Relaxed point defects in Cd3TeSSe (P3m1)

Each is one defect in a periodic cell, named by the atoms that it adds and removes. Nearby atoms may have rearranged, and its site needn't be the most stable one. Unless it was free, the lattice is the bulk crystal's, which may come from another functional.

One S vacancy (Cd27S8Se9Te9, charge -2), relaxed in r2SCAN+rVV10:
53
Lattice="-13.0495 0 0 -6.5247 -11.3012 0 -6.5247 3.7671 10.6767" pbc="T T T"
Cd -6.528 -3.743 0.049
Cd -17.393 -7.526 0.056
Cd -8.705 -7.526 0.06
Cd -19.573 -11.209 0.238
Te -13.051 -7.608 2.761
Te -15.19 -3.717 2.76
Te -10.913 -3.714 2.755
Te -8.699 -0.017 2.765
Te -4.345 -0.015 2.765
Te -17.487 -7.59 2.866
Te -8.615 -7.586 2.869
Te -6.524 -3.807 2.867
Te -13.047 0.429 3.061
Cd -17.315 -5.06 3.949
Cd -13.049 -5.082 3.904
Cd -8.786 -5.053 3.947
Cd -15.117 -1.19 3.906
Cd -10.976 -1.189 3.907
Cd -15.266 -8.802 3.997
Cd -10.836 -8.801 3.999
Cd -6.521 -1.261 3.966
Cd -19.572 -8.317 4.85
S -13.053 -5.131 6.444
S -15.205 -1.367 6.433
S -10.887 -1.368 6.435
S -15.357 -8.879 6.513
S -10.759 -8.877 6.513
S -17.316 -4.978 6.476
S -8.791 -4.978 6.476
S -6.524 -1.193 6.499
Cd -19.579 -6.375 6.799
Cd -13.048 -2.631 7.13
Cd -17.4 -2.496 7.143
Cd -8.691 -2.498 7.146
Cd -6.53 1.392 7.138
Cd -15.236 -6.388 7.152
Cd -10.872 -6.391 7.152
Cd -14.427 1.049 7.156
Cd -11.622 1.064 7.151
Se -19.575 -6.308 9.566
Se -15.214 1.253 9.746
Se -23.935 -6.272 9.832
Se -15.212 -6.271 9.833
Se -21.739 -2.503 9.813
Se -17.407 -2.503 9.812
Se -13.05 -2.503 9.809
Se -10.885 1.252 9.754
Se -19.576 1.388 9.838
Cd -21.707 -7.528 10.615
Cd -17.441 -7.526 10.615
Cd -19.573 -3.846 10.605
Cd -17.419 0.036 10.61
Cd -8.681 0.035 10.617

One S vacancy (Cd27S8Se9Te9, charge -1, atomic moments summing to 0.5 μB), loosely relaxed in r2SCAN+rVV10:
53
Lattice="-13.0495 0 0 -6.5247 -11.3012 0 -6.5247 3.7671 10.6767" pbc="T T T"
Cd -17.423 -7.552 0.184
Cd -8.675 -7.55 0.178
Cd -13.046 0.058 0.226
Te -13.051 -7.577 2.735
Te -15.219 -3.754 2.735
Te -10.884 -3.752 2.727
Te -6.524 -3.79 2.81
Te -8.691 -0.026 2.757
Te -4.354 -0.023 2.763
Te -17.589 -7.649 3.002
Te -8.528 -7.644 3.001
Te -13.052 0.321 3.027
Cd -15.254 -8.792 3.92
Cd -10.856 -8.793 3.94
Cd -17.351 -5.066 3.94
Cd -13.047 -5.054 3.899
Cd -8.749 -5.058 3.937
Cd -15.15 -1.243 3.897
Cd -10.948 -1.239 3.882
Cd -6.521 -1.274 3.979
Cd -19.593 -8.637 5.024
S -13.046 -5.077 6.438
S -15.205 -1.293 6.439
S -10.902 -1.29 6.43
S -15.319 -8.832 6.477
S -10.768 -8.846 6.489
S -17.335 -4.966 6.474
S -8.764 -4.976 6.472
S -6.529 -1.226 6.521
Cd -19.567 -6.401 6.82
Cd -14.875 1.281 6.973
Cd -11.135 1.258 7.003
Cd -15.232 -6.298 7.189
Cd -10.869 -6.318 7.186
Cd -13.059 -2.561 7.175
Cd -17.371 -2.496 7.185
Cd -8.729 -2.503 7.183
Cd -6.514 1.323 7.167
Se -19.577 -6.31 9.566
Se -15.185 1.275 9.661
Se -10.923 1.277 9.679
Se -21.791 -2.525 9.849
Se -13.048 -2.533 9.843
Se -19.577 1.354 9.835
Se -23.939 -6.267 9.854
Se -15.209 -6.268 9.855
Se -17.361 -2.527 9.851
Cd -21.707 -7.53 10.608
Cd -17.445 -7.518 10.614
Cd -19.576 -3.84 10.569
Cd -17.375 0.034 10.575
Cd -8.72 0.031 10.588
Cd -13.063 0.005 10.662

One Se vacancy (Cd27S9Se8Te9, charge -2), relaxed in r2SCAN+rVV10:
53
Lattice="-13.0495 0 0 -6.5247 -11.3012 0 -6.5247 3.7671 10.6767" pbc="T T T"
Te -4.351 -0.089 2.409
Te -17.397 -7.52 2.79
Te -12.998 -7.528 2.819
Te -8.746 -7.53 2.82
Te -15.205 -3.792 2.788
Te -6.544 -3.792 2.793
Te -10.872 -3.619 2.848
Te -13.068 -0.005 2.836
Te -8.684 -0.005 2.839
Cd -10.871 -9.009 3.864
Cd -15.341 -1.25 3.895
Cd -6.409 -1.249 3.901
Cd -19.584 -8.775 3.961
Cd -15.208 -8.773 3.957
Cd -17.397 -4.99 3.998
Cd -13.007 -4.999 3.954
Cd -8.739 -5.002 3.96
Cd -10.877 -1.119 4.146
S -10.872 -8.849 6.43
S -15.236 -1.241 6.441
S -6.508 -1.241 6.446
S -19.657 -8.738 6.474
S -15.134 -8.738 6.47
S -17.397 -5.037 6.532
S -12.997 -4.957 6.488
S -8.75 -4.957 6.492
S -10.872 -1.007 6.667
Cd -19.642 -6.256 7.205
Cd -15.151 -6.257 7.203
Cd -10.874 -6.323 7.161
Cd -17.395 -2.512 7.177
Cd -13.006 -2.427 7.203
Cd -8.738 -2.426 7.205
Cd -15.225 1.258 7.266
Cd -6.518 1.26 7.268
Cd -10.869 1.661 7.688
Se -23.922 -6.419 9.824
Se -19.573 -6.31 9.849
Se -15.223 -6.309 9.847
Se -21.753 -2.51 9.849
Se -17.396 -2.472 9.835
Se -13.04 -2.515 9.847
Se -19.807 1.088 9.912
Se -14.992 1.088 9.911
Cd -10.87 3.276 9.938
Cd -23.92 -3.862 10.616
Cd -19.569 -3.787 10.673
Cd -15.223 -3.787 10.673
Cd -12.28 0.014 10.66
Cd -9.481 0.017 10.656
Cd -17.4 0.084 10.669
Cd -19.615 3.63 10.667
Cd -15.181 3.629 10.67

One Se vacancy (Cd27S9Se8Te9, charge +1, atomic moments summing to 0.5 μB), relaxed in r2SCAN+rVV10:
53
Lattice="-13.0495 0 0 -6.5247 -11.3012 0 -6.5247 3.7671 10.6767" pbc="T T T"
Cd -15.252 -11.279 0.059
Cd -17.398 -7.58 0.057
Cd -13.02 0.023 0.064
Cd -10.875 -10.678 0.233
Cd -14.676 -4.085 0.231
Cd -7.07 -4.086 0.233
Te -17.397 -7.588 2.839
Te -13.014 -7.521 2.765
Te -8.725 -7.521 2.763
Te -10.874 -3.796 2.764
Te -13.012 0.022 2.844
Te -8.732 0.023 2.841
Te -15.25 -3.763 2.882
Te -6.496 -3.758 2.885
Te -4.347 -0.045 2.88
Cd -19.641 -8.757 3.977
Cd -15.15 -8.755 3.975
Cd -10.868 -8.792 3.985
Cd -17.399 -5.114 3.99
Cd -13.029 -5.04 3.993
Cd -8.716 -5.041 3.99
Cd -10.87 -1.335 3.972
Cd -15.152 -1.236 3.985
Cd -6.592 -1.23 3.991
S -19.59 -8.783 6.512
S -15.206 -8.782 6.51
S -10.873 -8.79 6.494
S -17.399 -5.01 6.495
S -13.039 -5.03 6.501
S -8.711 -5.032 6.498
S -15.234 -1.267 6.492
S -10.873 -1.273 6.508
S -6.515 -1.265 6.497
Cd -10.872 1.255 6.642
Cd -19.566 -6.257 7.101
Cd -15.233 -6.256 7.103
Cd -13.074 -2.523 7.106
Cd -8.673 -2.526 7.105
Cd -15.241 1.227 7.106
Cd -6.505 1.23 7.108
Cd -10.875 -6.292 7.163
Cd -17.399 -2.515 7.167
Se -23.924 -6.282 9.812
Se -19.621 -6.286 9.767
Se -15.177 -6.29 9.768
Se -21.786 -2.55 9.77
Se -17.398 -2.5 9.816
Se -13.01 -2.549 9.77
Se -19.564 1.313 9.775
Se -15.232 1.31 9.773
Cd -19.589 -3.777 10.629
Cd -15.206 -3.78 10.624
Cd -17.398 0.033 10.626

One Se vacancy (Cd27S9Se8Te9, charge -1, atomic moments summing to 0.5 μB), relaxed in r2SCAN+rVV10:
53
Lattice="-13.0495 0 0 -6.5247 -11.3012 0 -6.5247 3.7671 10.6767" pbc="T T T"
Cd -13.053 -7.556 0.018
Cd -8.695 -7.559 0.019
Cd -10.875 -3.707 0.011
Te -4.349 -0.076 2.463
Te -15.228 -3.778 2.715
Te -6.52 -3.774 2.723
Te -13.04 -7.551 2.84
Te -8.705 -7.552 2.842
Te -17.399 -7.515 2.8
Te -13.064 0.007 2.838
Te -8.685 0.01 2.84
Te -10.872 -3.624 2.854
Cd -10.872 -8.96 3.869
Cd -13.03 -5 3.913
Cd -8.714 -5.003 3.917
Cd -15.313 -1.265 3.893
Cd -6.433 -1.258 3.898
Cd -19.542 -8.788 4.019
Cd -15.253 -8.782 4.018
Cd -17.397 -4.976 3.971
Cd -10.875 -1.117 4.133
S -10.872 -8.844 6.43
S -15.233 -1.245 6.437
S -6.511 -1.245 6.44
S -19.581 -8.766 6.548
S -15.21 -8.765 6.546
S -17.397 -5.016 6.502
S -13.023 -4.971 6.457
S -8.722 -4.972 6.461
S -10.872 -1.041 6.664
Cd -10.874 -6.309 7.136
Cd -19.618 -6.245 7.201
Cd -15.175 -6.244 7.2
Cd -17.396 -2.503 7.183
Cd -13.023 -2.453 7.191
Cd -8.72 -2.454 7.192
Cd -15.22 1.253 7.242
Cd -6.523 1.254 7.245
Cd -10.868 1.511 7.7
Se -23.922 -6.394 9.802
Se -19.533 -6.334 9.847
Se -15.262 -6.333 9.845
Se -21.768 -2.487 9.842
Se -17.398 -2.486 9.846
Se -13.028 -2.494 9.84
Se -19.781 1.12 9.894
Se -15.019 1.121 9.892
Cd -10.87 3.244 10.164
Cd -23.92 -3.857 10.631
Cd -12.422 0.081 10.577
Cd -9.344 0.092 10.57
Cd -19.612 3.665 10.671
Cd -15.184 3.665 10.674

One Te vacancy (Cd27S9Se9Te8, charge +2), relaxed in r2SCAN+rVV10:
53
Lattice="-13.0495 0 0 -6.5247 -11.3012 0 -6.5247 3.7671 10.6767" pbc="T T T"
Cd -13.049 -7.542 0.02
Cd -6.525 -3.763 0.037
Te -17.371 -7.611 2.772
Te -8.729 -7.604 2.772
Te -13.051 -7.529 2.817
Te -15.149 -3.761 2.779
Te -10.95 -3.758 2.78
Te -6.52 -3.749 2.823
Te -8.745 0.08 2.778
Te -4.292 0.083 2.778
Cd -17.372 -5.051 3.895
Cd -8.722 -5.044 3.897
Cd -6.516 -1.199 3.894
Cd -15.184 -8.757 4.047
Cd -10.914 -8.754 4.047
Cd -13.047 -5.069 4.039
Cd -19.577 -8.372 4.137
Cd -15.599 -1.471 4.135
Cd -10.492 -1.469 4.133
S -17.417 -5.017 6.43
S -8.679 -5.016 6.431
S -6.523 -1.273 6.43
S -19.573 -8.804 6.55
S -15.203 -8.779 6.541
S -10.895 -8.779 6.541
S -13.047 -5.05 6.536
S -15.219 -1.258 6.549
S -10.875 -1.258 6.547
Cd -15.276 -6.25 7.155
Cd -10.819 -6.25 7.156
Cd -19.572 -6.247 7.21
Cd -13.046 -2.558 7.172
Cd -17.436 -2.54 7.207
Cd -8.658 -2.538 7.208
Cd -6.524 1.19 7.164
Cd -15.26 1.266 7.174
Cd -10.837 1.266 7.174
Se -19.572 -6.273 9.84
Se -23.878 -6.245 9.816
Se -15.267 -6.248 9.816
Se -21.739 -2.516 9.84
Se -17.408 -2.517 9.839
Se -13.049 -2.477 9.806
Se -19.574 1.201 9.826
Se -15.205 1.246 9.809
Se -10.894 1.245 9.809
Cd -13.046 -7.535 10.054
Cd -15.196 -3.728 10.634
Cd -10.9 -3.725 10.636
Cd -17.351 -0.005 10.643
Cd -8.747 -0.003 10.645
Cd -15.204 3.726 10.641
Cd -10.89 3.724 10.642

One Te vacancy (Cd27S9Se9Te8, charge -2), relaxed in r2SCAN+rVV10:
53
Lattice="-13.0495 0 0 -6.5247 -11.3012 0 -6.5247 3.7671 10.6767" pbc="T T T"
Cd -15.145 -3.661 0.044
Cd -10.946 -3.665 0.041
Cd -10.848 -11.264 0.091
Cd -17.329 -7.496 0.094
Cd -8.769 -7.497 0.095
Cd -8.722 0.035 0.095
Cd -19.569 -10.915 0.464
Te -13.053 -7.651 2.789
Te -6.519 -3.729 2.807
Te -17.564 -7.658 2.893
Te -8.537 -7.658 2.896
Te -15.2 -3.641 2.875
Te -10.886 -3.635 2.874
Te -8.968 -0.142 2.922
Te -4.078 -0.138 2.92
Cd -19.574 -9.854 3.039
Cd -15.292 -8.858 3.941
Cd -10.812 -8.856 3.938
Cd -17.386 -5.068 3.936
Cd -13.041 -5.091 3.876
Cd -8.699 -5.065 3.934
Cd -6.521 -1.164 3.932
Cd -14.483 -1.055 3.983
Cd -11.616 -1.055 3.986
S -19.573 -8.881 6.151
S -13.048 -5.031 6.438
S -15.237 -8.795 6.488
S -10.861 -8.794 6.485
S -17.44 -5.025 6.473
S -8.656 -5.023 6.472
S -15.224 -1.263 6.487
S -10.876 -1.264 6.486
S -6.523 -1.193 6.489
Cd -19.574 -6.47 7.067
Cd -15.126 1.271 7.135
Cd -10.972 1.271 7.138
Cd -15.238 -6.279 7.161
Cd -10.859 -6.278 7.16
Cd -17.397 -2.497 7.155
Cd -13.051 -2.515 7.206
Cd -8.698 -2.494 7.155
Cd -6.522 1.314 7.295
Se -19.574 -6.328 9.781
Se -23.885 -6.21 9.802
Se -15.257 -6.21 9.804
Se -21.718 -2.421 9.834
Se -17.431 -2.424 9.834
Se -15.23 1.294 9.808
Se -10.864 1.295 9.81
Se -13.049 -2.529 9.867
Se -19.57 1.544 9.948
Cd -19.575 -3.796 10.626
Cd -13.048 0.014 10.654

One Cd vacancy (Cd26S9Se9Te9, charge -2), loosely relaxed in r2SCAN+rVV10:
53
Lattice="-13.0495 0 0 -6.5247 -11.3012 0 -6.5247 3.7671 10.6767" pbc="T T T"
Cd -15.236 -11.298 0
Cd -10.86 -11.296 0
Cd -15.216 -3.764 0.007
Cd -10.885 -3.765 0.003
Cd -6.524 -3.79 0.014
Cd -17.37 -7.527 0.196
Cd -8.729 -7.524 0.194
Cd -13.048 -0.002 0.235
Te -13.045 -7.547 2.801
Te -6.525 -3.797 2.831
Te -15.243 -3.741 2.82
Te -10.866 -3.731 2.818
Te -8.693 -0.015 2.816
Te -4.344 -0.012 2.816
Te -17.66 -7.711 2.94
Te -8.44 -7.697 2.94
Te -13.048 0.405 2.973
Cd -15.321 -8.738 3.892
Cd -10.769 -8.738 3.899
Cd -17.379 -5.181 3.896
Cd -8.728 -5.167 3.898
Cd -13.051 -5.022 3.934
Cd -15.069 -1.175 3.886
Cd -11.018 -1.166 3.888
Cd -6.516 -1.281 3.967
S -19.573 -8.79 6.279
S -15.213 -1.248 6.45
S -15.231 -8.791 6.456
S -10.865 -8.793 6.459
S -17.402 -5.033 6.456
S -13.049 -5.023 6.473
S -8.7 -5.03 6.457
S -6.523 -1.251 6.505
S -10.882 -1.246 6.451
Cd -19.577 -6.403 7.104
Cd -17.367 -2.528 7.14
Cd -8.729 -2.525 7.143
Cd -15.112 1.307 7.11
Cd -10.98 1.312 7.108
Cd -15.236 -6.291 7.189
Cd -10.865 -6.292 7.19
Cd -13.047 -2.502 7.194
Cd -6.524 1.288 7.163
Se -23.947 -6.262 9.84
Se -19.574 -6.273 9.781
Se -15.199 -6.26 9.84
Se -21.766 -2.51 9.809
Se -17.383 -2.511 9.805
Se -13.048 -2.545 9.846
Se -19.576 1.305 9.83
Se -15.225 1.251 9.789
Se -10.874 1.253 9.787
Cd -19.574 -3.761 10.663

One interstitial S atom (Cd27S10Se9Te9, charge -2), relaxed in r2SCAN+rVV10:
55
Lattice="-13.0495 0 0 -6.5247 -11.3012 0 -6.5247 3.7671 10.6767" pbc="T T T"
Cd -13.037 0.002 0.004
Cd -8.7 -7.616 0.093
Cd -17.386 -7.522 0.055
Cd -10.794 -3.836 0.122
Cd -8.729 -0.001 0.067
Cd -4.45 0.027 0.11
Cd -6.695 -3.855 0.263
Te -13.019 -7.492 2.58
Te -15.21 -3.762 2.592
Te -13.124 0.033 2.797
Te -17.39 -7.573 2.871
Te -8.717 -7.512 2.896
Te -10.916 -3.885 2.901
Te -8.731 -0.101 2.883
Te -4.354 0.109 2.901
Te -6.533 -3.845 3.027
Cd -15.147 -8.845 3.884
Cd -15.265 -1.354 3.92
Cd -11.009 -1.331 3.912
Cd -19.59 -8.798 4.004
Cd -13.208 -5.103 4.025
Cd -17.246 -5.028 3.961
Cd -6.468 -1.273 4.013
Cd -10.989 -8.661 4.061
Cd -8.747 -5.034 4.168
S -14.083 -8.035 5.929
S -11.219 -1.398 6.388
S -15.252 -1.213 6.448
S -19.583 -8.737 6.523
S -17.37 -5.095 6.492
S -13.016 -4.919 6.54
S -6.298 -1.294 6.494
S -10.699 -8.705 6.556
S -8.704 -4.839 6.646
Cd -17.316 -2.594 7.118
Cd -15.191 -6.274 7.221
Cd -19.639 -6.195 7.176
Cd -10.845 -6.187 7.184
Cd -8.768 -1.994 7.217
Cd -15.186 1.258 7.209
Cd -6.425 1.327 7.205
Cd -13.234 -2.543 7.264
Cd -11.252 1.023 7.383
S -8.839 0.581 7.58
Se -19.624 -6.269 9.816
Se -21.768 -2.53 9.842
Se -17.283 -2.519 9.765
Se -15.278 -6.342 9.861
Se -23.926 -6.25 9.851
Se -13.087 -2.533 9.921
Se -19.365 1.283 9.929
Se -15.227 1.253 9.868
Se -11.184 1.286 10.087
Cd -8.743 0.143 10.175
Cd -19.516 -3.711 10.512

One interstitial S atom (Cd27S10Se9Te9, charge -1, atomic moments summing to 0.7 μB), relaxed in r2SCAN+rVV10:
55
Lattice="-13.0495 0 0 -6.5247 -11.3012 0 -6.5247 3.7671 10.6767" pbc="T T T"
Cd -19.539 -11.253 0.031
Cd -17.387 -7.48 0.045
Cd -10.971 -11.258 0.08
Cd -8.726 -7.598 0.104
Cd -10.811 -3.827 0.122
Cd -8.718 -0.006 0.075
Cd -6.692 -3.87 0.233
Te -15.223 -3.739 2.527
Te -12.983 -7.475 2.714
Te -13.094 0.03 2.826
Te -17.377 -7.536 2.858
Te -8.689 -7.491 2.895
Te -10.877 -3.804 2.9
Te -8.717 -0.054 2.892
Te -4.331 0.056 2.873
Te -6.525 -3.829 2.998
Cd -15.136 -8.792 3.878
Cd -17.233 -4.989 3.947
Cd -13.184 -4.982 3.935
Cd -15.235 -1.376 3.925
Cd -19.562 -8.784 3.993
Cd -10.895 -8.737 4.021
Cd -10.961 -1.272 3.981
Cd -6.473 -1.264 3.996
Cd -8.734 -5.018 4.147
S -14.471 -8.367 6.234
S -19.614 -8.719 6.513
S -10.705 -8.709 6.527
S -17.372 -5.077 6.48
S -13.039 -5.038 6.464
S -11.19 -1.462 6.464
S -6.303 -1.323 6.495
S -15.236 -1.246 6.456
S -8.699 -4.841 6.63
Cd -19.624 -6.182 7.205
Cd -10.828 -6.193 7.203
Cd -17.299 -2.603 7.169
Cd -13.24 -2.646 7.247
Cd -8.738 -2.098 7.167
Cd -15.181 1.239 7.208
Cd -15.206 -6.212 7.252
S -8.874 0.673 7.345
Cd -6.221 1.184 7.258
Cd -11.339 0.989 7.371
Se -19.631 -6.224 9.849
Se -17.342 -2.522 9.817
Se -21.775 -2.447 9.808
Se -15.264 -6.323 9.885
Se -23.905 -6.223 9.857
Se -13.105 -2.549 9.897
Se -19.391 1.314 9.918
Se -15.237 1.254 9.862
Se -11.18 1.291 10.034
Cd -8.756 0.212 10.076
Cd -19.584 -3.681 10.617

One interstitial Se atom (Cd27S9Se10Te9, charge -2), loosely relaxed in r2SCAN+rVV10:
55
Lattice="-13.0495 0 0 -6.5247 -11.3012 0 -6.5247 3.7671 10.6767" pbc="T T T"
Cd -8.714 -7.688 0.084
Cd -17.371 -7.499 0.075
Cd -8.719 -0.006 0.077
Cd -4.47 -0.017 0.115
Cd -10.776 -3.88 0.2
Cd -6.775 -3.901 0.367
Te -13.027 -7.511 2.45
Te -15.173 -3.79 2.621
Te -13.118 0.028 2.794
Te -17.373 -7.582 2.89
Te -8.712 -7.476 2.886
Te -8.741 -0.105 2.899
Te -4.348 0.118 2.913
Te -10.955 -3.914 2.974
Te -6.539 -3.833 3.117
Cd -15.109 -8.843 3.88
Cd -15.257 -1.367 3.916
Cd -11.017 -1.336 3.946
Cd -19.602 -8.799 3.988
Cd -11.013 -8.615 4.009
Cd -17.229 -5.035 3.967
Cd -6.47 -1.236 4.044
Cd -13.232 -5.239 4.088
Cd -8.766 -5.029 4.226
S -13.949 -7.894 5.814
S -11.243 -1.334 6.425
S -15.261 -1.199 6.444
S -19.663 -8.684 6.502
S -10.63 -8.61 6.511
S -17.356 -5.099 6.504
S -6.285 -1.22 6.529
S -13.008 -4.852 6.595
S -8.698 -4.747 6.689
Cd -17.324 -2.597 7.107
Cd -15.167 -6.288 7.227
Cd -19.663 -6.153 7.156
Cd -10.827 -6.102 7.216
Cd -8.775 -1.828 7.224
Cd -15.21 1.25 7.235
Cd -6.291 1.432 7.186
Cd -13.247 -2.493 7.333
Se -8.858 0.878 7.536
Cd -11.402 1.07 7.458
Se -17.249 -2.525 9.747
Se -19.621 -6.285 9.793
Se -21.785 -2.468 9.814
Se -15.279 -6.411 9.862
Se -23.914 -6.233 9.878
Se -19.313 1.249 9.931
Se -15.242 1.242 9.894
Se -13.105 -2.548 9.978
Cd -8.743 0.202 10.223
Se -11.253 1.223 10.164
Cd -19.529 -3.699 10.376
Cd -19.533 3.736 10.675

One interstitial Se atom (Cd27S9Se10Te9, charge -1, atomic moments summing to 0.7 μB), relaxed in r2SCAN+rVV10:
55
Lattice="-13.0495 0 0 -6.5247 -11.3012 0 -6.5247 3.7671 10.6767" pbc="T T T"
Cd -19.553 -11.253 0.029
Cd -10.976 -11.258 0.083
Cd -8.732 -7.587 0.115
Cd -17.395 -7.477 0.072
Cd -10.813 -3.821 0.136
Cd -8.728 0.012 0.109
Cd -6.709 -3.856 0.265
Te -15.222 -3.711 2.537
Te -12.953 -7.415 2.713
Te -13.096 0.051 2.828
Te -17.353 -7.517 2.882
Te -8.672 -7.468 2.901
Te -10.867 -3.743 2.912
Te -8.718 0.002 2.919
Te -4.346 0.084 2.878
Te -6.533 -3.786 3.025
Cd -15.085 -8.727 3.897
Cd -17.243 -4.96 3.945
Cd -13.168 -4.93 3.945
Cd -15.244 -1.338 3.932
Cd -19.546 -8.766 3.997
Cd -10.883 -8.705 4.017
Cd -10.959 -1.215 4.02
Cd -6.485 -1.22 4.032
Cd -8.744 -4.997 4.142
S -14.368 -8.305 6.237
S -19.651 -8.692 6.514
S -10.68 -8.673 6.523
S -17.371 -5.074 6.483
S -13.041 -5.016 6.473
S -11.231 -1.474 6.492
S -6.28 -1.324 6.523
S -15.241 -1.22 6.464
S -8.702 -4.833 6.629
Cd -19.616 -6.166 7.22
Cd -10.842 -6.169 7.223
Cd -17.283 -2.604 7.172
Cd -8.745 -2.168 7.172
Se -8.891 0.685 7.225
Cd -15.192 1.25 7.235
Cd -15.204 -6.196 7.259
Cd -13.278 -2.641 7.279
Cd -6.141 1.192 7.273
Cd -11.447 0.975 7.398
Se -21.778 -2.459 9.823
Se -17.338 -2.51 9.82
Se -15.273 -6.311 9.891
Se -23.915 -6.216 9.872
Se -19.638 -6.221 9.859
Se -13.109 -2.535 9.924
Se -19.399 1.311 9.926
Se -15.243 1.274 9.884
Cd -8.765 0.196 10.083
Se -11.192 1.289 10.051
Cd -19.577 -3.678 10.618

One interstitial Te atom (Cd27S9Se9Te10, charge -2), loosely relaxed in r2SCAN+rVV10:
55
Lattice="-13.0495 0 0 -6.5247 -11.3012 0 -6.5247 3.7671 10.6767" pbc="T T T"
Cd -4.339 -7.438 0.002
Cd -4.381 -0.06 0.084
Cd -8.72 -0.043 0.065
Cd -8.698 -7.564 0.155
Cd -10.748 -3.949 0.377
Cd -6.837 -3.815 0.43
Te -12.906 -7.467 2.202
Te -15.21 -3.837 2.59
Te -17.461 -7.56 2.807
Te -13.063 -0.08 2.809
Te -8.717 -0.042 2.889
Te -4.315 0.055 2.911
Te -8.728 -7.546 2.954
Te -11.04 -3.959 3.136
Te -6.59 -3.818 3.174
Cd -15.049 -8.682 3.56
Cd -19.594 -8.9 3.946
Cd -11.106 -8.661 3.936
Cd -15.228 -1.434 3.918
Cd -17.259 -5.055 3.976
Cd -10.912 -1.351 3.987
Cd -6.479 -1.206 4.038
Cd -13.385 -5.311 4.178
Cd -8.792 -5.087 4.208
S -14.03 -7.443 5.425
S -15.219 -1.206 6.442
S -19.732 -8.812 6.46
S -10.824 -8.692 6.474
S -17.374 -5.07 6.513
S -10.94 -1.279 6.502
S -6.44 -1.324 6.557
S -8.714 -5.007 6.701
S -12.988 -4.717 6.748
Cd -19.565 -6.311 7.117
Cd -17.309 -2.564 7.105
Cd -8.729 -2.436 7.202
Cd -15.331 1.248 7.224
Cd -15.17 -6.277 7.306
Cd -10.989 -6.184 7.26
Cd -6.208 1.144 7.324
Cd -13.084 -2.337 7.367
Cd -11.377 1.057 7.447
Te -8.816 1.908 7.724
Se -19.588 -6.409 9.738
Se -17.25 -2.492 9.728
Se -21.748 -2.389 9.818
Se -23.904 -6.225 9.915
Se -15.325 1.219 9.896
Se -15.241 -6.265 9.979
Se -13.108 -2.434 10.006
Se -19.229 1.187 10.055
Cd -19.505 -3.811 10.176
Cd -8.731 0.288 10.183
Se -11.308 1.174 10.163
Cd -19.544 3.726 10.669

Cd in place of one S atom (Cd28S8Se9Te9, charge -2), relaxed in r2SCAN+rVV10:
54
Lattice="-13.0495 0 0 -6.5247 -11.3012 0 -6.5247 3.7671 10.6767" pbc="T T T"
Cd -17.36 -7.556 0.23
Cd -14.953 -3.892 0.159
Cd -12.986 0.024 0.223
Te -8.844 -7.459 2.738
Te -13.229 -7.524 2.754
Te -6.493 -3.773 2.831
Te -10.887 -3.635 2.759
Te -8.691 -0.013 2.78
Te -4.342 0.018 2.838
Te -15.13 -3.798 2.92
Te -17.763 -7.661 3.006
Te -13.101 0.379 3.005
Cd -15.429 -8.781 3.927
Cd -11.019 -8.721 3.928
Cd -17.335 -5.114 3.924
Cd -8.751 -4.966 3.944
Cd -15.132 -1.237 3.922
Cd -10.989 -1.12 3.941
Cd -12.921 -5.064 4.002
Cd -6.521 -1.258 3.993
Cd -20.24 -8.465 4.83
Cd -15.358 1.144 6.427
S -15.199 -8.806 6.465
S -11.083 -8.718 6.464
S -17.269 -4.975 6.46
S -13.012 -5.027 6.524
S -8.769 -4.973 6.471
S -15.263 -1.468 6.454
S -10.851 -1.271 6.476
S -6.56 -1.255 6.527
Cd -19.48 -6.326 6.65
Cd -15.183 -6.3 7.197
Cd -10.866 -6.262 7.246
Cd -17.44 -2.542 7.192
Cd -13.025 -2.508 7.2
Cd -8.739 -2.535 7.19
Cd -6.571 1.251 7.227
Cd -10.671 1.158 7.401
Cd -13.074 2.3 7.545
Se -19.507 -6.328 9.608
Se -15.063 1.29 9.554
Se -17.404 -2.476 9.84
Se -23.874 -6.276 9.902
Se -15.172 -6.319 9.852
Se -21.737 -2.571 9.856
Se -12.981 -2.519 9.855
Se -19.467 1.307 9.883
Se -10.614 1.137 10.093
Cd -19.544 -3.877 10.619
Cd -15.204 -3.773 10.617
Cd -17.214 0.079 10.605
Cd -15.121 3.734 10.635
Cd -12.983 0.03 10.665
Cd -10.876 3.729 10.669

Cd in place of one S atom (Cd28S8Se9Te9, charge -1, atomic moments summing to 0.5 μB), loosely relaxed in r2SCAN+rVV10:
54
Lattice="-13.0495 0 0 -6.5247 -11.3012 0 -6.5247 3.7671 10.6767" pbc="T T T"
Cd -6.479 -3.778 0.02
Cd -17.356 -7.536 0.142
Cd -14.954 -3.891 0.154
Cd -13.031 0.078 0.322
Te -13.194 -7.554 2.658
Te -8.813 -7.501 2.762
Te -10.937 -3.65 2.786
Te -8.701 -0.027 2.767
Te -4.373 -0.005 2.805
Te -17.624 -7.603 2.921
Te -15.125 -3.768 2.92
Te -6.536 -3.79 2.858
Te -13.095 0.447 3.134
Cd -15.35 -8.797 3.918
Cd -11.018 -8.748 3.873
Cd -17.335 -5.061 3.928
Cd -8.807 -4.996 3.932
Cd -15.157 -1.208 3.911
Cd -10.984 -1.131 3.941
Cd -12.952 -5.126 3.984
Cd -6.536 -1.27 4
Cd -19.928 -8.27 4.719
S -11.009 -8.735 6.417
S -15.253 -1.373 6.448
S -15.159 -8.806 6.455
S -17.273 -4.954 6.472
S -13.039 -5.049 6.506
S -8.832 -4.933 6.469
S -10.837 -1.315 6.465
S -6.535 -1.221 6.532
Cd -19.564 -6.172 6.579
Cd -15.384 1.17 6.819
Cd -15.194 -6.319 7.216
Cd -17.43 -2.51 7.189
Cd -13.027 -2.52 7.185
Cd -8.702 -2.503 7.201
Cd -10.891 -6.275 7.272
Cd -10.641 1.106 7.345
Cd -6.534 1.271 7.264
Cd -12.984 2.373 7.511
Se -19.533 -6.475 9.476
Se -15.161 1.219 9.674
Se -21.695 -2.576 9.849
Se -17.424 -2.519 9.834
Se -13.011 -2.533 9.834
Se -23.919 -6.288 9.918
Se -15.193 -6.322 9.868
Se -19.489 1.373 9.919
Se -10.646 1.094 10.064
Cd -19.541 -3.985 10.512
Cd -15.179 3.711 10.632
Cd -15.218 -3.784 10.65
Cd -17.318 0.017 10.658
Cd -10.865 3.682 10.655
